Relaxed point defects in Cd2Ge2AsP3 (C2)

Each is one defect in a periodic cell, named by the atoms that it adds and removes. Nearby atoms may have rearranged, and its site needn't be the most stable one. Unless it was free, the lattice is the bulk crystal's, which may come from another functional.

Sn in place of one As atom (As11Cd24Ge24P36Sn, atomic moments summing to 0.5 μB), relaxed in r2SCAN:
96
Lattice="0.7758 8.6948 10.3279 -0.7758 8.6948 -10.3279 -12.3572 5.7965 0.0278" pbc="T T T"
P -2.114 10.244 -7.704
P -8.277 13.149 -7.718
Ge -3.981 11.51 -7.123
Ge -10.164 14.384 -7.106
P -5.777 10.09 -6.633
P -11.966 12.971 -6.6
Cd -1.537 8.661 -5.804
Cd -7.699 11.566 -5.808
As -3.494 7.024 -5.167
As -3.477 12.838 -5.162
As -9.64 15.741 -5.164
As -9.656 9.937 -5.135
Cd -5.421 8.695 -4.494
Cd -11.621 11.567 -4.47
Cd -5.438 14.471 -4.497
Cd -11.568 17.382 -4.408
P -1.188 4.256 -3.775
P -7.336 7.197 -3.669
P -1.15 10.088 -3.696
P -7.354 12.969 -3.679
Ge -2.947 5.694 -3.224
Ge -9.144 8.607 -3.176
Ge -2.936 11.524 -3.198
Ge -9.108 14.443 -3.197
P -4.832 4.482 -2.565
P -11.013 7.346 -2.595
P -4.832 10.291 -2.584
P -11.002 13.213 -2.604
P -4.851 16.05 -2.584
P -10.994 18.986 -2.515
Ge -0.567 2.788 -2.055
Ge -6.715 5.727 -1.953
Ge -0.537 8.633 -1.975
Ge -6.723 11.518 -1.954
Ge -0.534 14.428 -1.967
Ge -6.714 17.316 -1.958
P -2.351 7.216 -1.53
P -2.314 12.986 -1.477
P -8.496 15.884 -1.45
P -8.519 10.076 -1.435
Cd -4.218 2.872 -0.678
Cd -4.266 8.707 -0.665
Cd -10.287 11.782 -0.66
Cd -4.23 14.486 -0.663
Cd -10.422 5.811 -0.638
Cd -10.408 17.382 -0.623
As -6.184 7.033 0.02
As -0.002 9.932 0.001
Sn -12.355 10.046 0.028
As -6.176 12.832 0.012
As -0.002 15.744 0.001
As -6.178 18.633 0.009
Cd -2.065 5.989 0.689
Cd -8.141 8.672 0.706
Cd -1.955 11.589 0.651
Cd -8.091 14.516 0.695
Cd -1.94 17.41 0.664
Cd -8.127 20.283 0.684
P -3.827 4.278 1.462
P -10.029 7.148 1.532
P -3.863 10.084 1.476
P -3.862 15.889 1.463
P -10.041 18.78 1.503
P -10 13.016 1.555
Ge -5.631 5.709 1.98
Ge -5.643 11.521 1.982
Ge -11.815 14.43 2.002
Ge -5.638 17.323 1.979
Ge -11.823 20.221 1.993
Ge -11.786 8.581 2.08
P -1.362 13.189 2.546
P -1.346 7.417 2.635
P -7.522 10.277 2.595
P -7.519 16.091 2.618
Ge -3.244 8.645 3.22
Ge -9.407 11.495 3.247
Ge -3.241 14.423 3.18
Ge -9.417 17.323 3.224
P -5.009 7.18 3.699
P -5.015 12.986 3.702
P -11.201 15.889 3.723
P -11.163 10.056 3.798
Cd -0.79 11.58 4.433
Cd -0.734 5.767 4.498
Cd -6.924 8.694 4.504
Cd -6.93 14.49 4.524
As -2.72 9.944 5.187
As -8.862 12.823 5.194
Cd -4.661 11.6 5.849
Cd -10.821 14.462 5.832
P -0.389 7.174 6.624
P -6.57 10.08 6.651
Ge -2.191 8.587 7.129
Ge -8.342 11.521 7.172
P -1.549 10.05 8.819
P -7.721 12.994 8.887

Sn in place of one As atom (As11Cd24Ge24P36Sn, charge +2, atomic moments summing to 0.6 μB), relaxed in r2SCAN:
96
Lattice="0.7758 8.6948 10.3279 -0.7758 8.6948 -10.3279 -12.3572 5.7965 0.0278" pbc="T T T"
P -2.095 10.241 -7.723
P -8.258 13.16 -7.732
Ge -3.965 11.492 -7.12
Ge -10.149 14.393 -7.11
P -5.777 10.087 -6.644
P -11.948 12.97 -6.622
Cd -1.509 8.646 -5.805
Cd -7.691 11.573 -5.817
As -3.5 7.047 -5.179
As -3.482 12.827 -5.156
As -9.636 15.732 -5.157
As -9.654 9.943 -5.147
Cd -5.438 8.702 -4.498
Cd -11.627 11.563 -4.496
Cd -5.438 14.463 -4.489
Cd -11.564 17.353 -4.38
P -1.217 4.266 -3.807
P -7.349 7.2 -3.667
P -1.17 10.08 -3.692
P -7.346 12.948 -3.669
Ge -2.975 5.697 -3.243
Ge -9.165 8.603 -3.187
Ge -2.952 11.519 -3.182
Ge -9.097 14.423 -3.195
P -4.843 4.479 -2.571
P -11.037 7.358 -2.575
P -4.844 10.269 -2.572
P -11.018 13.209 -2.625
P -4.851 16.052 -2.582
P -10.998 18.98 -2.519
Ge -0.608 2.795 -2.107
Ge -6.718 5.727 -1.957
Ge -0.531 8.64 -1.972
Ge -0.535 14.415 -1.959
Ge -6.718 17.31 -1.96
Ge -6.74 11.503 -1.927
P -2.328 7.197 -1.54
P -2.318 12.979 -1.471
P -8.496 15.869 -1.452
P -8.57 10.053 -1.416
Cd -4.254 2.86 -0.691
Cd -4.255 8.699 -0.654
Cd -10.25 11.856 -0.662
Cd -4.233 14.486 -0.666
Cd -10.423 5.797 -0.644
Cd -10.404 17.376 -0.63
As -6.172 7.033 0.013
As -0.005 9.935 0.006
Sn -12.354 10.022 0.022
As -6.178 12.83 0.019
As -0.008 15.747 -0.002
As -6.198 18.628 0.009
Cd -2.1 6.064 0.697
Cd -8.116 8.665 0.717
Cd -1.962 11.588 0.659
Cd -8.095 14.501 0.69
Cd -1.951 17.392 0.663
Cd -8.133 20.289 0.683
P -3.773 4.251 1.439
P -10.024 7.159 1.512
P -3.863 10.074 1.481
P -3.872 15.884 1.463
P -10.044 18.778 1.494
P -10.018 12.996 1.571
Ge -5.6 5.708 1.961
Ge -5.642 11.516 1.986
Ge -11.821 14.433 2.008
Ge -5.651 17.313 1.97
Ge -11.827 20.213 1.98
Ge -11.761 8.584 2.133
P -1.366 13.193 2.546
P -7.514 10.266 2.6
P -7.532 16.076 2.614
P -1.335 7.414 2.659
Ge -3.257 8.635 3.229
Ge -3.246 14.422 3.182
Ge -9.419 17.32 3.213
Ge -9.382 11.49 3.27
P -5.01 7.161 3.697
P -5.016 12.983 3.7
P -11.194 15.884 3.726
P -11.14 10.056 3.829
Cd -0.802 11.564 4.405
Cd -0.735 5.755 4.523
Cd -6.919 8.685 4.51
Cd -6.926 14.489 4.524
As -2.729 9.946 5.185
As -8.867 12.837 5.207
Cd -4.677 11.596 5.844
Cd -10.844 14.452 5.837
P -0.4 7.167 6.639
P -6.577 10.073 6.653
Ge -2.197 8.59 7.119
Ge -8.345 11.518 7.171
P -1.564 10.055 8.83
P -7.72 12.994 8.884

Sb in place of one Ge atom (As6Cd12Ge11P18Sb, charge -1), relaxed in r2SCAN:
48
Lattice="3.4772 -8.6948 5.157 3.4772 8.6948 5.157 -5.4028 0 10.3418" pbc="T T T"
Sb 0.535 2.452 2.504
P 1.162 -1.494 3.715
P 1.319 4.585 3.765
Cd -0.845 0.024 4.408
As 3.373 1.232 5.111
As 3.513 -4.735 5.356
Cd 1.598 -2.973 5.811
Cd 1.503 3.008 5.799
P -0.391 1.405 6.574
Ge 3.996 -0.048 7.056
Ge 4.028 5.747 7.15
P 1.648 -7.375 7.568
P 2.129 -1.3 7.695
P 2.145 4.5 7.773
Ge 0.053 -5.973 8.316
Ge 0.263 -0.055 8.312
Ge 0.229 5.692 8.382
P -1.478 -1.519 8.841
P 4.625 1.377 8.791
P -1.514 4.231 8.881
Cd 2.676 -2.906 9.587
Cd -3.311 0.058 9.612
Cd 2.749 2.887 9.671
As 0.771 -4.624 10.242
As 0.816 1.2 10.336
As 0.74 7.048 10.332
Cd 4.794 -0.225 10.78
Cd -1.128 -2.945 10.982
Cd -1.046 2.945 11.052
P 2.949 -1.648 11.801
P -2.858 1.3 11.757
P 3.063 4.291 11.794
Ge 1.313 -5.868 12.269
Ge 1.25 -0.141 12.322
Ge 1.315 5.738 12.286
P -0.569 -7.088 12.894
P -0.55 -1.46 12.979
P -0.585 4.591 12.959
Ge -2.393 -0.162 13.494
Ge -2.443 -5.869 13.603
Ge -2.364 5.979 13.592
P 1.715 1.403 14.021
Cd -0.149 2.956 14.878
Cd 0.004 -3.04 14.951
As -1.799 7.209 15.587
Cd 2.301 0.074 16.105
P 0.42 -1.427 16.926
P 0.395 4.29 17.008

Sb in place of one Ge atom (As6Cd12Ge11P18Sb, charge -3), loosely relaxed in r2SCAN:
48
Lattice="3.4772 -8.6948 5.157 3.4772 8.6948 5.157 -5.4028 0 10.3418" pbc="T T T"
Sb 0.623 2.92 3.045
P 1.152 -1.539 3.681
Cd -0.824 0.035 4.282
P 1.741 4.901 4.491
As 3.481 -4.928 5.345
Cd 1.703 -3.05 5.718
Cd 1.466 2.617 5.912
P -0.499 1.219 6.646
Ge 3.988 5.768 7.034
Ge 4.018 -0.083 7.069
P 1.854 -7.212 7.516
P 2.141 -1.365 7.664
P 2.109 4.445 7.712
Ge 0.135 -5.995 8.297
Ge 0.244 -0.164 8.378
Ge 0.22 5.665 8.364
P 4.635 1.403 8.739
P -1.567 -1.509 8.908
P -1.562 4.24 8.859
Cd 2.855 -2.874 9.579
Cd 2.757 2.917 9.679
Cd -3.286 0.338 9.76
As 0.895 -4.612 10.21
As 0.807 1.193 10.333
As 0.776 7.051 10.29
Cd 4.871 -0.128 10.81
Cd -1.087 -3.001 10.934
Cd -1.135 2.877 11.009
P 2.987 -1.582 11.822
P 3.1 4.317 11.815
P -3.045 1.522 12.039
Ge 1.315 -5.885 12.257
Ge 1.26 -0.13 12.346
Ge 1.327 5.756 12.277
P -0.595 4.614 12.847
P -0.595 -7.062 12.85
P -0.574 -1.449 12.918
Ge -2.478 -5.754 13.492
Ge -2.428 -0.161 13.482
Ge -2.294 6.081 13.509
P 1.747 1.447 14.017
Cd -0.179 2.994 14.754
Cd -0.206 -3.118 14.885
As -1.926 1.16 15.451
As -1.705 7.337 15.525
Cd 2.323 0.057 16.08
P 0.399 -1.447 16.815
P 0.359 4.326 16.841

Sb in place of one Ge atom (As6Cd12Ge11P18Sb, charge -2, atomic moments summing to 0.5 μB), relaxed in r2SCAN:
48
Lattice="3.4772 -8.6948 5.157 3.4772 8.6948 5.157 -5.4028 0 10.3418" pbc="T T T"
Sb 0.444 2.401 2.744
P 1.192 -1.552 3.717
P 1.401 4.597 3.812
Cd -0.76 -0.018 4.462
As 3.378 1.209 5.116
As 3.518 -4.859 5.351
Cd 1.696 -3.032 5.789
Cd 1.543 3.012 5.836
P -0.367 1.414 6.601
Ge 4.012 -0.046 7.06
Ge 4.03 5.762 7.107
P 1.619 -7.498 7.622
P 2.137 -1.305 7.685
P 2.156 4.526 7.796
Ge 0.082 -6.009 8.319
Ge 0.268 -0.061 8.324
Ge 0.226 5.712 8.368
P 4.633 1.44 8.741
P -1.505 -1.489 8.85
P -1.539 4.267 8.865
Cd 2.722 -2.931 9.558
Cd -3.308 0.148 9.662
Cd 2.744 2.901 9.701
As 0.792 -4.63 10.229
As 0.774 1.217 10.346
As 0.76 7.052 10.331
Cd 4.783 -0.176 10.712
Cd -1.133 -2.949 10.956
Cd -1.145 2.944 11.032
P 2.952 -1.638 11.765
P 3.104 4.303 11.82
P -2.973 1.352 11.876
Ge 1.317 -5.867 12.266
Ge 1.246 -0.149 12.313
Ge 1.327 5.734 12.287
P -0.573 -7.082 12.87
P -0.591 4.601 12.913
P -0.554 -1.468 12.966
Ge -2.428 -5.773 13.528
Ge -2.398 -0.178 13.505
Ge -2.33 6.003 13.601
P 1.713 1.397 14.011
Cd -0.182 2.932 14.788
Cd -0.105 -3.072 14.96
As -1.796 7.272 15.581
Cd 2.31 0.062 16.093
P 0.425 -1.435 16.918
P 0.354 4.303 16.876

Sb in place of one Ge atom (As12Cd24Ge23P36Sb, charge +1), relaxed in r2SCAN:
96
Lattice="0.7758 8.6948 10.3279 -0.7758 8.6948 -10.3279 -12.3572 5.7965 0.0278" pbc="T T T"
P -2.245 10.183 -7.716
P -8.285 13.149 -7.721
Ge -4.072 11.523 -7.104
Ge -10.158 14.371 -7.078
P -5.82 10.063 -6.612
P -11.973 12.982 -6.614
Cd -1.528 8.646 -5.778
Cd -7.723 11.572 -5.791
As -3.495 7.025 -5.154
As -3.474 12.83 -5.156
As -9.671 9.928 -5.14
As -9.635 15.731 -5.145
Cd -5.424 8.689 -4.471
Cd -11.603 11.591 -4.473
Cd -5.424 14.491 -4.482
Cd -11.571 17.351 -4.396
P -1.172 4.287 -3.726
P -7.34 7.184 -3.671
P -1.163 10.081 -3.687
P -7.335 12.979 -3.677
Ge -2.953 5.711 -3.193
Ge -9.12 8.62 -3.177
Ge -2.944 11.52 -3.182
Ge -9.11 14.417 -3.172
P -4.832 4.477 -2.571
P -4.827 10.282 -2.57
P -11.002 13.186 -2.572
P -4.827 16.072 -2.568
P -11.002 7.38 -2.548
P -10.992 18.986 -2.535
Ge -0.555 2.806 -2.032
Ge -6.712 5.72 -1.957
Ge -0.53 8.62 -1.965
Ge -6.708 11.526 -1.953
Ge -0.534 14.418 -1.968
Ge -6.713 17.308 -1.955
P -2.318 7.188 -1.484
P -8.488 10.085 -1.456
P -2.31 12.982 -1.465
P -8.495 15.879 -1.451
Cd -4.251 2.889 -0.663
Cd -10.414 5.745 -0.685
Cd -4.225 8.699 -0.661
Cd -10.362 11.624 -0.664
Cd -4.237 14.476 -0.665
Cd -10.407 17.379 -0.634
As -0.062 4.24 -0.128
As -6.154 7.022 0.013
As -0.002 9.934 0.001
As -6.183 12.834 0.019
As 0 15.727 0.006
As -6.182 18.621 0.014
Cd -1.983 17.334 0.616
Cd -2.022 5.846 0.685
Cd -8.043 8.726 0.669
Cd -1.947 11.591 0.67
Cd -8.127 14.49 0.684
Cd -8.126 20.269 0.688
P -3.875 4.272 1.48
P -9.902 7.108 1.459
P -3.856 10.078 1.477
P -10.044 12.976 1.492
P -3.883 15.863 1.478
P -10.04 18.771 1.497
Ge -5.644 5.718 1.992
Sb -11.82 8.626 1.987
Ge -5.629 11.521 1.98
Ge -11.82 14.42 1.995
Ge -5.657 17.306 1.979
Ge -11.82 20.204 1.997
P -1.349 7.388 2.589
P -7.515 10.289 2.612
P -1.354 13.183 2.577
P -7.536 16.07 2.602
Ge -3.24 8.624 3.204
Ge -9.366 11.569 3.228
Ge -3.24 14.413 3.198
Ge -9.419 17.311 3.217
P -5.012 7.18 3.707
P -5.012 12.977 3.707
P -11.197 15.876 3.72
P -11.143 10.162 3.845
Cd -0.794 5.829 4.522
Cd -6.918 8.692 4.515
Cd -0.765 11.58 4.47
Cd -6.912 14.498 4.513
As -2.704 9.935 5.171
As -8.861 12.857 5.209
Cd -4.65 11.586 5.842
Cd -10.83 14.494 5.857
P -0.382 7.195 6.649
P -6.557 10.072 6.651
Ge -2.175 8.618 7.136
Ge -8.327 11.51 7.157
P -1.554 10.09 8.853
P -7.701 12.967 8.879

Sb in place of one Ge atom (As12Cd24Ge23P36Sb, atomic moments summing to 0.6 μB), relaxed in r2SCAN:
96
Lattice="0.7758 8.6948 10.3279 -0.7758 8.6948 -10.3279 -12.3572 5.7965 0.0278" pbc="T T T"
P -2.37 10.135 -7.726
P -8.254 13.104 -7.692
Ge -4.126 11.469 -7.093
Ge -10.123 14.356 -7.131
P -5.894 10.046 -6.581
P -11.969 12.999 -6.625
Cd -1.552 8.674 -5.806
Cd -7.766 11.553 -5.74
As -3.483 12.817 -5.172
As -9.665 15.721 -5.17
As -3.487 7.017 -5.148
As -9.715 9.914 -5.112
Cd -5.41 8.684 -4.461
Cd -11.635 11.612 -4.476
Cd -5.412 14.483 -4.489
Cd -11.571 17.396 -4.427
P -1.18 4.279 -3.728
P -1.151 10.09 -3.697
P -7.333 12.989 -3.663
P -7.328 7.196 -3.639
Ge -2.954 5.702 -3.189
Ge -9.132 8.608 -3.156
Ge -2.94 11.522 -3.197
Ge -9.122 14.425 -3.189
P -4.832 4.469 -2.562
P -4.82 10.288 -2.565
P -10.998 13.184 -2.566
P -4.829 16.069 -2.574
P -11.013 7.366 -2.548
P -10.985 18.99 -2.526
Ge -0.548 2.818 -2.013
Ge -0.527 8.62 -1.979
Ge -0.53 14.42 -1.966
Ge -6.713 17.303 -1.953
Ge -6.703 5.718 -1.936
Ge -6.711 11.521 -1.948
P -2.305 7.177 -1.482
P -2.309 12.979 -1.475
P -8.501 15.879 -1.458
P -8.489 10.084 -1.448
Cd -10.402 5.718 -0.696
Cd -4.198 8.7 -0.666
Cd -10.395 11.602 -0.652
Cd -4.247 14.463 -0.679
Cd -4.249 2.887 -0.646
Cd -10.414 17.382 -0.627
As -0.04 4.189 -0.092
As -6.113 7.02 0.022
As -0.009 9.933 -0.004
As -6.191 12.836 0.021
As -0.016 15.739 0.004
As -6.184 18.612 0.02
Cd -2.035 17.321 0.608
Cd -1.987 5.794 0.678
Cd -8.004 8.737 0.681
Cd -1.951 11.593 0.666
Cd -8.142 14.491 0.678
Cd -8.119 20.265 0.703
P -9.784 7.041 1.393
P -3.878 4.254 1.498
P -3.867 10.088 1.481
P -10.049 12.986 1.496
P -3.928 15.832 1.48
P -10.047 18.771 1.509
Ge -5.64 5.697 1.997
Ge -5.64 11.531 1.992
Ge -11.835 14.414 1.992
Ge -5.681 17.295 1.993
Ge -11.827 20.215 1.997
Sb -11.791 8.537 2.051
P -1.367 7.382 2.576
P -7.525 10.315 2.629
P -1.354 13.181 2.576
P -7.558 16.059 2.606
Ge -3.248 8.62 3.197
Ge -3.239 14.409 3.202
Ge -9.434 17.306 3.231
Ge -9.366 11.615 3.27
P -5.019 7.178 3.702
P -5.008 12.977 3.723
P -11.213 15.868 3.72
P -11.122 10.247 3.872
Cd -0.795 5.836 4.518
Cd -6.938 8.68 4.507
Cd -0.778 11.58 4.473
Cd -6.879 14.533 4.533
As -2.713 9.932 5.163
As -8.817 12.905 5.237
Cd -4.651 11.578 5.853
Cd -10.831 14.485 5.858
P -6.558 10.059 6.647
P -0.394 7.195 6.654
Ge -2.18 8.625 7.134
Ge -8.318 11.511 7.156
P -1.558 10.093 8.845
P -7.682 12.947 8.881

Cu in place of one Cd atom (As6Cd11CuGe12P18, charge +3), loosely relaxed in r2SCAN:
48
Lattice="3.4772 -8.6948 5.157 3.4772 8.6948 5.157 -5.4028 0 10.3418" pbc="T T T"
P -0.57 0.767 2.734
P 0.784 -0.953 3.39
P 1.167 4.204 3.654
Cu -0.798 -0.014 4.847
As 3.476 1.286 5.166
As 3.421 -4.675 5.266
Cd 1.488 2.887 5.829
Cd 1.535 -3.105 6.184
P -0.46 1.331 6.582
Ge 4.25 -6.088 7.115
Ge 4.035 -0.069 7.101
Ge 3.901 5.817 7.057
P 2.121 -1.251 7.727
P 2.078 4.518 7.729
Ge 0.197 -0.064 8.347
Ge 0.25 5.815 8.354
Ge -0.189 -5.799 8.527
P -1.544 -1.521 8.869
P 4.638 1.37 8.87
Cd 2.761 -2.89 9.592
Cd 2.724 2.915 9.58
Cd -3.462 0.001 9.653
As 0.797 -4.57 10.292
As 0.831 1.199 10.308
As 0.888 7.159 10.325
Cd -0.942 3.038 10.892
Cd -1.179 -2.887 10.98
Cd 5.022 -0.024 10.983
P -2.755 1.404 11.668
P 3.063 -1.475 11.762
P 2.962 4.199 11.802
P -3.118 -4.294 11.904
Ge 1.299 -5.862 12.311
Ge 1.213 -0.128 12.299
Ge 1.285 5.787 12.291
P -0.598 -7.067 12.94
P -0.559 4.496 12.899
P -0.627 -1.402 12.958
Ge -2.399 0.021 13.483
Ge -2.488 5.68 13.466
Ge -2.503 -5.853 13.556
P 1.942 -4.339 13.992
P 1.782 1.279 14.103
Cd -0.064 -2.992 14.878
Cd -0.04 3.031 14.913
As -1.959 7.032 15.374
Cd 2.33 -0.019 16.254
P 0.387 -1.539 16.927

Cu in place of one Cd atom (As6Cd11CuGe12P18, charge -3), relaxed in r2SCAN:
48
Lattice="3.4772 -8.6948 5.157 3.4772 8.6948 5.157 -5.4028 0 10.3418" pbc="T T T"
P 1.013 -1.357 3.711
P 1.194 4.262 3.681
Cu -0.651 0.034 4.409
As 3.391 -4.655 5.088
As 3.447 7.128 5.111
Cd 1.517 -2.911 5.717
Cd 1.668 2.894 5.836
P -0.133 1.165 6.307
Ge 3.948 -5.904 7.12
Ge 3.98 5.851 7.12
Ge 3.969 -0.136 7.166
Ge -1.905 2.541 7.216
P 2.15 -1.461 7.739
P 2.075 4.61 7.721
P 2.182 -7.223 7.894
Ge 0.3 -0.123 8.195
Ge 0.3 -5.902 8.376
Ge 0.233 5.889 8.449
P -1.494 -1.511 8.846
P -1.467 4.362 8.794
P 4.315 1.347 8.929
Cd -3.452 0.078 9.544
Cd 2.697 -2.997 9.721
Cd 2.456 2.964 9.658
As 0.593 1.205 10.259
As 1.01 7.268 10.306
As 0.819 -4.693 10.428
Cd -1.132 -2.981 11
Cd 4.972 0.064 11.029
Cd -1.254 3.004 10.955
P 3.058 -1.466 11.791
P -3.109 1.404 11.788
P 3.089 4.271 11.787
Ge 1.347 5.787 12.239
Ge 1.257 -0.045 12.264
P -0.616 -6.934 12.906
P -0.613 -1.32 12.908
P -0.541 4.533 12.892
Ge -2.692 -6.05 13.455
Ge -2.497 -0.061 13.539
Ge -2.462 5.735 13.515
P 1.951 1.383 14.015
Cd -0.021 -2.979 14.799
Cd 0.103 2.973 14.844
As -1.794 1.222 15.507
Cd 2.385 0.033 16.244
P 0.392 -1.522 16.937
P 0.294 4.343 17.025

Cu in place of one Cd atom (As6Cd11CuGe12P18, atomic moments summing to 0.6 μB), relaxed in r2SCAN:
48
Lattice="3.4772 -8.6948 5.157 3.4772 8.6948 5.157 -5.4028 0 10.3418" pbc="T T T"
P 0.951 -1.413 3.731
P 1.17 4.27 3.678
Cu -0.744 0.011 4.523
As 3.444 -4.585 5.171
As 3.454 7.035 5.151
Cd 1.511 -2.864 5.779
Cd 1.497 2.843 5.808
P -0.439 1.25 6.464
Ge 3.973 -5.924 7.148
Ge 4.042 -0.087 7.105
Ge 3.96 5.736 7.145
P 2.155 -1.329 7.726
P 2.095 4.447 7.721
P 2.197 -7.257 7.924
Ge 0.248 -0.083 8.295
Ge 0.293 -5.936 8.375
Ge 0.268 5.742 8.375
P 4.663 1.364 8.85
P -1.506 4.265 8.849
P -1.516 -1.523 8.853
Cd 2.729 2.885 9.649
Cd 2.731 -2.907 9.652
Cd -3.457 -0.016 9.664
As 0.774 -4.558 10.317
As 0.769 1.224 10.297
As 0.973 7.118 10.293
Cd -1.17 -2.902 10.996
Cd 5.016 0.03 11.048
Cd -1.163 2.88 10.995
P 3.07 -1.513 11.796
P -3.097 1.38 11.805
P 3.142 4.241 11.799
Ge 1.362 -5.898 12.249
Ge 1.268 -0.092 12.295
Ge 1.37 5.721 12.27
P -0.545 -7.109 12.903
P -0.638 -1.328 12.934
P -0.547 4.503 12.874
Ge -2.458 -5.88 13.52
Ge -2.447 5.711 13.514
Ge -2.545 -0.079 13.558
P 1.932 1.38 14.013
Cd 0.009 -2.955 14.81
Cd 0.038 2.935 14.816
As -1.905 1.254 15.493
Cd 2.38 -0.014 16.135
P 0.432 -1.53 16.928
P 0.369 4.315 16.987

Cu in place of one Cd atom (As6Cd11CuGe12P18, charge +2, atomic moments summing to 0.6 μB), loosely relaxed in r2SCAN:
48
Lattice="3.4772 -8.6948 5.157 3.4772 8.6948 5.157 -5.4028 0 10.3418" pbc="T T T"
P -0.59 0.77 2.751
P 0.787 -0.947 3.389
P 1.156 4.201 3.664
Cu -0.804 -0.043 4.852
As 3.482 1.28 5.164
As 3.416 -4.675 5.264
Cd 1.489 2.882 5.844
Cd 1.529 -3.096 6.162
P -0.445 1.329 6.576
Ge 4.222 -6.096 7.13
Ge 4.033 -0.08 7.103
Ge 3.914 5.833 7.06
P 2.113 -1.259 7.727
P 2.096 4.528 7.724
Ge 0.207 -0.051 8.351
Ge 0.247 5.799 8.352
Ge -0.175 -5.805 8.514
P -1.538 -1.509 8.869
P 4.645 1.375 8.859
Cd 2.76 -2.884 9.605
Cd 2.734 2.915 9.577
Cd -3.462 0.005 9.673
As 0.8 -4.582 10.293
As 0.839 1.221 10.307
As 0.883 7.137 10.322
Cd -0.94 3.042 10.888
Cd -1.164 -2.883 10.976
Cd 5.023 -0.015 10.986
P -2.769 1.45 11.67
P 3.062 -1.47 11.772
P 2.958 4.205 11.805
P -3.103 -4.29 11.901
Ge 1.305 -5.884 12.304
Ge 1.216 -0.117 12.287
Ge 1.268 5.787 12.302
P -0.597 -7.077 12.935
P -0.556 4.491 12.912
P -0.636 -1.381 12.952
Ge -2.415 0.043 13.465
Ge -2.492 5.661 13.475
Ge -2.492 -5.855 13.552
P 1.936 -4.345 13.975
P 1.789 1.28 14.102
Cd -0.062 -2.988 14.865
Cd -0.039 3.019 14.924
As -1.964 7.029 15.371
Cd 2.329 -0.043 16.249
P 0.379 -1.552 16.935

Cu in place of one Cd atom (As12Cd23CuGe24P36, charge -1), relaxed in r2SCAN:
96
Lattice="0.7758 8.6948 10.3279 -0.7758 8.6948 -10.3279 -12.3572 5.7965 0.0278" pbc="T T T"
P -8.33 13.17 -7.709
P -2.074 10.14 -7.562
Ge -3.968 11.459 -7.129
Ge -10.247 14.393 -7.084
P -5.79 10.071 -6.614
P -12.15 13.123 -6.552
Cu -1.505 8.717 -5.849
Cd -7.707 11.574 -5.812
As -3.287 7.161 -5.218
As -3.487 12.807 -5.165
As -9.682 9.949 -5.142
As -9.657 15.727 -5.135
Cd -5.344 8.641 -4.503
Cd -11.639 11.643 -4.522
Cd -5.414 14.473 -4.481
Cd -11.66 17.326 -4.464
P -1.211 9.935 -3.884
P -1.16 4.295 -3.69
P -7.325 7.192 -3.688
P -7.34 12.976 -3.671
Ge -2.933 5.774 -3.24
Ge -9.117 8.626 -3.183
Ge -2.899 11.448 -3.241
Ge -9.128 14.41 -3.167
P -4.813 4.516 -2.598
P -11.001 7.38 -2.554
P -4.819 10.266 -2.583
P -4.825 16.068 -2.564
P -11.015 18.954 -2.571
P -11.006 13.161 -2.549
Ge -0.539 2.828 -1.967
Ge -6.718 5.722 -1.966
Ge -0.548 8.632 -2.04
Ge -6.705 11.506 -1.958
Ge -0.535 14.402 -1.963
Ge -6.715 17.309 -1.947
P -2.298 7.179 -1.471
P -2.3 12.932 -1.504
P -8.492 10.075 -1.446
P -8.506 15.885 -1.441
Cd -4.228 2.911 -0.68
Cd -4.223 8.68 -0.665
Cd -4.209 14.456 -0.665
Cd -10.422 5.787 -0.628
Cd -10.435 11.56 -0.636
Cd -10.424 17.406 -0.619
As -0.016 4.093 0.039
As -6.174 7.021 0.019
As -0.012 9.931 -0.034
As -6.174 12.826 0.015
As -0.016 15.727 0.007
As -6.177 18.638 0.013
Cd -1.952 5.782 0.665
Cd -8.125 8.679 0.695
Cd -1.941 11.595 0.672
Cd -8.124 14.481 0.687
Cd -1.928 17.415 0.741
Cd -8.132 20.286 0.694
P -3.855 4.257 1.487
P -10.036 7.176 1.512
P -3.86 10.077 1.484
P -10.044 12.971 1.49
P -3.861 15.868 1.467
P -10.065 18.816 1.524
Ge -5.649 5.694 1.992
Ge -11.858 8.55 2.043
Ge -5.635 11.526 1.995
Ge -11.828 14.417 1.976
Ge -5.634 17.312 1.981
Ge -11.845 20.273 2.055
P -1.348 7.374 2.586
P -7.525 10.282 2.605
P -1.364 13.194 2.58
P -7.534 16.083 2.595
Ge -3.236 8.613 3.207
Ge -9.428 11.504 3.217
Ge -3.219 14.464 3.239
Ge -9.421 17.326 3.215
P -5.017 7.174 3.708
P -11.199 10.06 3.727
P -5.006 13.001 3.717
P -11.204 15.881 3.709
Cd -0.763 5.77 4.501
Cd -6.939 8.679 4.515
Cd -0.761 11.605 4.496
Cd -6.941 14.488 4.511
As -2.697 9.931 5.18
As -8.886 12.826 5.184
Cd -4.646 11.595 5.845
Cd -10.832 14.49 5.855
P -0.386 7.173 6.639
P -6.557 10.075 6.651
Ge -2.161 8.615 7.156
Ge -8.351 11.503 7.151
P -1.53 10.075 8.885
P -7.724 12.976 8.872
